Relaxed structures: InP/In0.5Ga0.5P0.625Sb0.375 on InP(001)

Each layer is strained to the substrate's lattice, and an alloy is one quasirandom cell.

Bulk In0.5Ga0.5P0.625Sb0.375, strained in its (001) plane (8 Ga, 8 In, 10 P and 6 Sb atoms), relaxed in r2SCAN+rVV10:
32
Lattice="8.3226 0 0 0 8.3226 0 0 0 11.8094" pbc="T T T"
Ga 4.106 4.184 0.497
In 4.16 8.287 0.643
In 0.128 4.194 0.799
In 8.284 8.261 0.978
P 2.317 4.162 2.078
P 2.17 0 2.203
Sb 6.075 4.258 2.211
P 6.115 8.213 2.34
In 2.285 2.094 3.617
In 2.273 6.23 3.617
In 6.067 1.983 3.801
Ga 6.023 6.338 3.789
Sb 8.263 6.213 5.144
Sb 0.072 2.138 5.28
P 4.202 6.288 5.285
P 4.106 2.047 5.392
Ga 4.093 4.195 6.537
Ga 4.147 8.297 6.676
Ga 0.151 4.226 6.794
In 8.297 8.286 6.969
P 2.198 4.278 8.014
Sb 6.193 4.16 8.112
P 2.269 8.214 8.117
P 6.02 8.318 8.22
In 2.234 2.096 9.436
Ga 2.28 6.238 9.428
Ga 6.022 1.974 9.579
Ga 6.036 6.34 9.573
Sb 0.037 6.295 10.841
Sb 8.232 2.007 10.968
P 4.112 6.173 10.955
P 4.196 2.14 11.057

A superlattice of the two layers (10 Ga, 38 In, 39 P and 9 Sb atoms), relaxed in r2SCAN:
96
Lattice="8.3226 0 0 0 8.3226 0 0 0 35.3761" pbc="T T T"
In 4.19 4.184 0.689
In 4.151 8.314 0.726
In 8.309 4.201 0.898
In 0.036 8.299 0.893
P 6.211 0 2.25
P 2.14 4.188 2.238
P 6.194 4.17 2.276
P 2.138 8.306 2.289
In 2.112 2.099 3.707
In 6.222 2.077 3.724
In 6.219 6.254 3.735
In 2.117 6.233 3.751
P 0.009 2.086 5.154
P 4.162 2.086 5.21
P 0.002 6.241 5.169
P 4.171 6.243 5.233
In 0.005 0.006 6.632
In 0.002 4.16 6.637
In 4.162 0.009 6.673
In 4.165 4.158 6.678
P 2.072 0.002 8.116
P 6.255 0.003 8.113
P 2.072 4.161 8.121
P 6.256 4.16 8.118
In 2.074 2.078 9.583
In 6.248 2.081 9.579
In 2.075 6.246 9.582
In 6.247 6.243 9.578
P 4.163 2.081 11.034
P 8.319 2.072 11.046
P 4.162 6.239 11.039
P 8.32 6.248 11.049
In 4.171 0.002 12.497
In 8.305 0.001 12.522
In 0.002 4.157 12.494
In 4.15 4.156 12.506
P 2.088 0.007 13.948
P 6.245 4.155 13.949
P 6.226 -0.001 13.999
P 2.067 4.148 13.971
In 2.07 2.061 15.44
In 6.235 2.104 15.443
In 6.234 6.213 15.435
In 2.074 6.254 15.4
P 8.313 2.046 16.913
P 4.151 2.153 16.91
P 4.136 6.158 16.881
P 0.008 6.258 16.875
Ga 4.065 4.166 18.18
In 0.113 4.166 18.313
In 4.185 8.304 18.295
In 8.276 8.295 18.411
P 2.119 0.002 19.739
P 2.251 4.161 19.685
Sb 6.097 4.234 19.792
P 6.175 8.232 19.903
In 2.246 2.076 21.178
In 2.236 6.249 21.174
Ga 6.049 6.341 21.324
In 6.089 1.977 21.382
Sb 8.254 6.214 22.718
P 4.203 6.295 22.797
P 4.096 2.039 22.921
Sb 0.071 2.13 22.87
Ga 4.092 4.197 24.053
Ga 4.147 8.294 24.205
Ga 0.152 4.227 24.35
In 8.297 8.276 24.535
P 2.207 4.279 25.541
Sb 6.183 4.161 25.64
P 2.278 8.212 25.65
P 6.011 8.317 25.752
Ga 2.289 6.234 26.944
In 2.235 2.097 26.957
Ga 6.016 1.973 27.1
Ga 6.029 6.341 27.095
Sb 0.041 6.298 28.34
Sb 8.232 2.003 28.479
P 4.109 6.171 28.47
P 4.194 2.143 28.574
Ga 4.116 4.187 29.817
In 4.144 8.285 29.953
In 0.132 4.199 30.097
In 8.302 8.253 30.292
P 2.316 4.168 31.373
Sb 6.092 4.269 31.518
P 2.177 8.32 31.541
P 6.112 8.202 31.61
In 2.28 2.124 32.921
In 2.273 6.205 32.935
In 6.082 1.966 33.055
Ga 6.039 6.358 33.084
Sb 8.262 6.245 34.445
Sb 0.055 2.094 34.544
P 4.138 2.072 34.644
P 4.219 6.268 34.569
